Relaxed surfaces of ScZrN2 (P63/mmc)

Miller indices refer to the conventional cell with roughly a = 3.2 Å, c = 10.8 Å. A slab's termination, or an adsorbate's site, needn't be the most stable one. Unless it was free, the lattice is the bulk crystal's, which may come from another functional.

A (10-10) slab (16 N, 8 Sc and 8 Zr atoms), relaxed in r2SCAN:
32
Lattice="3.1771 0 0 0 10.7133 0 0 0 26.9231" pbc="T T F"
Zr 1.589 2.678 7.754
N 0 1.29 8.407
N 0 4.067 8.407
Sc 1.589 0.073 9.422
Sc 1.589 5.284 9.422
Zr 0 2.678 10.333
N 0 6.596 10.257
N 0 9.474 10.257
Zr 1.589 8.035 10.985
N 1.589 1.273 11.205
N 1.589 4.084 11.205
Sc 0 5.364 12.107
Sc 0 10.706 12.107
N 1.589 6.673 12.951
N 1.589 9.397 12.951
Zr 1.589 2.678 13.057
Zr 0 8.035 13.867
N 0 1.316 13.973
N 0 4.04 13.973
Sc 1.589 0.008 14.817
Sc 1.589 5.349 14.817
N 0 6.63 15.718
N 0 9.44 15.718
Zr 0 2.678 15.938
Zr 1.589 8.035 16.591
N 1.589 1.239 16.666
N 1.589 4.117 16.666
Sc 0 5.43 17.502
Sc 0 10.64 17.502
N 1.589 6.647 18.517
N 1.589 9.423 18.517
Zr 0 8.035 19.17

A (10-11) slab (32 N, 16 Sc and 16 Zr atoms), relaxed in r2SCAN:
64
Lattice="6.3543 0 0 1.5886 11.061 0 0 0 25.66" pbc="T T F"
Sc 6.354 5.35 7.716
Zr 1.603 2.243 7.931
Zr 4.75 2.252 7.931
N 3.178 0.743 8.216
N 6.354 0.783 8.255
N 6.354 3.54 8.826
N 1.46 6.213 8.787
N 4.894 6.21 8.788
N 3.177 3.386 8.93
Sc 3.176 10.403 8.943
Sc 6.356 10.426 8.941
N 4.759 8.948 9.433
N 1.595 8.955 9.432
Zr 3.178 7.297 9.66
Zr 6.353 7.437 9.857
Sc 1.617 4.507 10.139
Sc 4.737 4.508 10.141
Zr 3.177 1.673 10.455
Zr 6.355 1.674 10.463
N 1.586 0.091 10.96
N 4.768 0.094 10.961
N 3.177 5.573 11.265
N 6.354 5.547 11.358
Sc 1.601 9.684 11.522
Sc 4.753 9.684 11.522
N 1.589 2.803 11.653
N 4.766 2.804 11.654
N 3.176 8.19 12.003
N 6.356 8.209 12.022
Zr 1.6 6.636 12.57
Zr 4.754 6.637 12.574
Sc 3.177 3.799 12.844
Sc 6.354 3.839 12.816
Zr 1.577 1.003 13.091
Zr 4.777 1.002 13.086
N 4.764 10.49 13.638
N 1.59 10.509 13.657
N 1.589 4.835 14.008
N 4.766 4.834 14.007
Sc 3.165 9.016 14.138
Sc 6.367 9.016 14.138
N 3.177 2.092 14.303
N 6.355 2.065 14.396
N 1.591 7.548 14.701
N 4.764 7.545 14.699
Zr 3.177 5.964 15.197
Zr 6.355 5.966 15.205
Sc 1.56 3.132 15.521
Sc 4.794 3.131 15.519
Zr 3.178 0.201 15.804
Zr 6.353 0.342 16.001
N 3.171 9.745 16.228
N 6.361 9.752 16.227
N 6.354 4.252 16.73
Sc 1.59 8.297 16.717
Sc 4.764 8.274 16.719
N 3.177 4.099 16.834
N 1.718 1.425 16.873
N 4.637 1.428 16.872
N 3.178 6.856 17.405
N 6.354 6.896 17.445
Zr 1.574 5.396 17.729
Zr 4.782 5.387 17.729
Sc 3.177 2.289 17.944

A (20-21) slab (32 N, 16 Sc and 16 Zr atoms, net moment 2.1 μB), relaxed in r2SCAN with the first 28 atoms held:
64
Lattice="3.1771 0 0 1.5886 21.6026 0 0 0 27.7862" pbc="T T F"
Zr 3.177 12.815 11.594
Sc 1.589 20.902 11.707
Zr 1.589 7.385 11.821
N 3.177 16.751 12.099
N 1.589 11.321 12.326
Sc 3.177 4.612 12.39
N 3.177 19.506 12.453
N 1.589 14.076 12.68
Zr 1.589 1.839 12.958
Sc 3.177 9.925 13.072
Zr 1.589 18.012 13.186
N 1.589 5.774 13.464
N 3.177 0.344 13.691
N 1.589 8.529 13.817
Sc 3.177 15.238 13.754
N 3.177 3.1 14.045
Zr 1.589 12.465 14.323
Sc 3.177 20.551 14.436
Zr 3.177 7.035 14.55
N 1.589 16.4 14.828
Sc 1.589 4.262 15.119
N 3.177 10.97 15.055
N 1.589 19.156 15.182
N 3.177 13.726 15.409
Zr 3.177 1.488 15.687
Sc 1.589 9.575 15.801
Zr 3.177 17.661 15.915
N 3.177 5.424 16.193
Zr 1.589 2.517 7.737
N 3.177 1.022 8.195
N 3.177 3.797 8.565
Sc 3.177 21.301 9.034
Zr 1.589 13.095 9.073
N 3.177 11.639 9.551
N 1.589 19.808 9.737
Sc 1.589 4.921 9.755
N 3.177 14.407 9.902
Zr 3.177 2.168 10.269
Sc 1.589 10.284 10.437
Zr 3.177 18.495 10.505
N 3.177 6.06 10.782
N 1.589 0.651 10.952
Sc 1.589 15.522 11.032
N 3.177 8.92 11.158
N 1.589 3.454 11.32
Sc 1.589 14.875 16.442
N 3.177 21.553 16.355
N 3.177 8.202 16.55
N 1.589 2.806 16.721
Sc 1.589 20.195 17.078
Zr 1.589 6.687 17.243
Zr 3.177 12.127 17.242
N 3.177 16.102 17.502
Sc 3.177 3.944 17.756
N 1.589 10.568 17.785
N 3.177 18.819 17.918
N 1.589 13.411 18.078
Sc 3.177 9.169 18.464
Zr 1.589 17.335 18.588
N 1.589 5.047 18.946
Sc 3.177 14.74 19.205
N 1.589 7.811 19.309
Zr 3.177 6.333 19.771
N 1.589 15.862 19.898
